Relaxed structures: InAs/In0.25Al0.75Sb on InAs(001)

Each layer is strained to the substrate's lattice, and an alloy is one quasirandom cell.

A superlattice of the two layers (Al17As24In31Sb24), relaxed in r2SCAN:
96
Lattice="8.6069 0 0 0 8.6069 0 0 0 37.4929" pbc="T T T"
In 4.323 0.004 0.776
In 8.586 0.004 0.768
In 4.324 4.299 0.814
In 8.585 4.3 0.776
As 2.149 0.003 2.272
As 6.457 0.002 2.322
As 2.142 4.301 2.287
As 6.465 4.302 2.338
In 2.149 2.149 3.815
In 6.458 2.148 3.844
In 2.149 6.458 3.811
In 6.458 6.459 3.841
As 0.008 2.15 5.349
As 4.296 2.151 5.345
As 0.009 6.457 5.347
As 4.296 6.456 5.343
In 0.005 0 6.866
In 4.3 0 6.865
In 0.005 4.304 6.866
In 4.3 4.304 6.865
As 2.151 0 8.384
As 6.457 0 8.38
As 2.152 4.303 8.388
As 6.456 4.304 8.384
In 2.15 2.149 9.902
In 6.459 2.149 9.905
In 2.15 6.458 9.902
In 6.459 6.458 9.905
As 0.004 2.148 11.43
As 4.301 2.141 11.416
As 0.004 6.459 11.429
As 4.301 6.465 11.415
In 0.008 4.304 12.945
In 4.298 4.303 12.912
In 0.008 -0.001 12.96
In 4.298 -0.001 12.951
As 6.438 4.302 14.425
As 2.156 0 14.499
As 6.453 0 14.467
As 2.172 4.303 14.458
In 2.174 2.169 16.005
In 6.436 2.17 15.961
In 2.175 6.437 16.003
In 6.436 6.436 15.957
As 8.585 2.249 17.473
As 8.584 6.357 17.474
As 4.329 2.154 17.561
As 4.331 6.453 17.564
Al 4.346 0 18.861
In 8.564 0 18.884
Al 4.339 4.303 18.87
Al 8.566 4.303 18.854
Sb 2.144 4.303 20.334
Sb 2.244 0.002 20.422
Sb 6.457 4.295 20.493
Sb 6.36 0.01 20.582
In 2.161 2.179 22.114
Al 6.441 2.174 22.113
In 2.162 6.43 22.109
Al 6.442 6.435 22.077
Sb 4.404 6.444 23.748
Sb 8.505 6.453 23.728
Sb 4.386 2.162 23.779
Sb 8.522 2.154 23.759
Al 4.34 4.317 25.301
Al 8.563 4.317 25.298
Al 4.343 8.593 25.3
Al 8.566 8.593 25.297
Sb 2.157 4.386 26.785
Sb 2.152 8.524 26.8
Sb 6.454 0 26.913
Sb 6.443 4.304 26.898
Al 2.171 6.444 28.449
In 2.171 2.16 28.458
Al 6.437 2.162 28.451
Al 6.441 6.446 28.451
Sb 8.599 6.374 29.968
Sb 4.319 6.456 30.045
Sb 4.404 2.148 30.131
Sb 8.508 2.234 30.055
Al 4.35 4.324 31.644
Al 8.554 4.328 31.645
Al 4.36 8.584 31.649
In 8.552 8.583 31.656
Sb 2.148 4.308 33.099
Sb 2.241 8.604 33.189
Sb 6.451 4.324 33.292
Sb 6.366 8.59 33.383
In 2.165 2.18 34.881
Al 6.439 2.175 34.884
In 2.165 6.429 34.89
Al 6.439 6.434 34.917
Sb 4.387 2.173 36.533
Sb 8.522 2.156 36.5
Sb 4.38 6.434 36.55
Sb 8.529 6.451 36.515
